Relaxed surfaces of Cu3Sn (Pmmn)

Miller indices refer to the conventional cell with roughly a = 4.3 Å, b = 5.4 Å, c = 4.8 Å. A slab's termination, or an adsorbate's site, needn't be the most stable one. Unless it was free, the lattice is the bulk crystal's, which may come from another functional.

A (001) slab with O added as an adsorbate (Cu24OSn8), relaxed in RPBE with the first 18 atoms held:
33
Lattice="4.3714 5.601 0 -4.3714 5.601 0 0 0 22.6309" pbc="T T F"
Sn 1.093 1.4 5.849
Sn 1.093 7.001 5.849
Cu -3.279 4.201 6.344
Cu 1.093 4.201 6.344
Cu -1.093 2.784 6.833
Cu -1.093 5.618 6.833
Cu 3.279 5.618 6.833
Cu -1.093 8.385 6.833
Cu 1.093 2.72 8.415
Cu -3.279 5.681 8.415
Cu 1.093 5.681 8.415
Cu 1.093 8.321 8.415
Cu -1.093 1.4 9.11
Cu -1.093 7.001 9.11
Sn -1.093 4.201 9.215
Sn 3.279 4.201 9.215
Sn 1.093 1.4 10.916
Sn 1.093 7.001 10.916
Cu 1.093 4.213 11.02
Cu 1.093 9.79 11.02
Cu -1.109 2.868 11.746
Cu -1.077 5.533 11.746
Cu 3.263 5.533 11.746
Cu -1.077 8.469 11.746
Cu 1.093 3.028 13.242
Cu -3.279 5.373 13.242
Cu 1.093 5.697 13.4
Cu 1.093 8.305 13.4
Cu -0.937 1.4 13.907
Cu -1.249 7.001 13.907
Sn -1.093 4.201 14.336
Sn 3.279 4.201 14.336
O 1.093 1.4 14.404

A (001) slab with O added as an adsorbate (Cu24OSn8), relaxed in RPBE with the first 18 atoms held:
33
Lattice="4.3714 5.601 0 -4.3714 5.601 0 0 0 22.6309" pbc="T T F"
Sn 1.093 1.4 5.849
Sn 1.093 7.001 5.849
Cu -3.279 4.201 6.344
Cu 1.093 4.201 6.344
Cu -1.093 2.784 6.833
Cu -1.093 5.618 6.833
Cu 3.279 5.618 6.833
Cu -1.093 8.385 6.833
Cu 1.093 2.72 8.415
Cu -3.279 5.681 8.415
Cu 1.093 5.681 8.415
Cu 1.093 8.321 8.415
Cu -1.093 1.4 9.11
Cu -1.093 7.001 9.11
Sn -1.093 4.201 9.215
Sn 3.279 4.201 9.215
Sn 1.093 1.4 10.916
Sn 1.093 7.001 10.916
Cu 1.08 4.182 10.951
Cu 1.091 9.776 11.044
Cu -1.104 5.533 11.737
Cu 3.288 5.513 11.681
Cu -1.107 2.891 11.756
Cu -1.088 8.47 11.758
Cu 1.069 5.491 13.196
Cu 1.157 2.86 13.281
Cu -3.231 5.583 13.283
Cu 1.179 8.331 13.351
Cu -0.931 1.428 13.784
Cu -1.101 6.877 13.905
Sn 3.231 4.375 14.338
Sn -1.047 4.168 14.369
O -0.119 8.254 14.883

A (001) slab with O added as an adsorbate (Cu24OSn8), relaxed in RPBE with the first 18 atoms held:
33
Lattice="4.3714 5.601 0 -4.3714 5.601 0 0 0 22.6309" pbc="T T F"
Sn 1.093 1.4 5.849
Sn 1.093 7.001 5.849
Cu -3.279 4.201 6.344
Cu 1.093 4.201 6.344
Cu -1.093 2.784 6.833
Cu -1.093 5.618 6.833
Cu 3.279 5.618 6.833
Cu -1.093 8.385 6.833
Cu 1.093 2.72 8.415
Cu -3.279 5.681 8.415
Cu 1.093 5.681 8.415
Cu 1.093 8.321 8.415
Cu -1.093 1.4 9.11
Cu -1.093 7.001 9.11
Sn -1.093 4.201 9.215
Sn 3.279 4.201 9.215
Sn 1.093 1.4 10.916
Sn 1.093 7.001 10.916
Cu 1.093 4.201 10.958
Cu -3.279 4.201 11.106
Cu -1.092 2.905 11.759
Cu -1.092 5.497 11.759
Cu 3.277 5.497 11.759
Cu -1.094 8.506 11.759
Cu 1.093 2.757 13.233
Cu 1.093 5.645 13.233
Cu -3.279 5.695 13.306
Cu 1.093 8.308 13.306
Cu -1.093 1.4 13.808
Cu -1.093 7.001 13.808
Sn -1.144 4.201 14.422
Sn -1.041 9.802 14.422
O 1.093 4.201 14.71
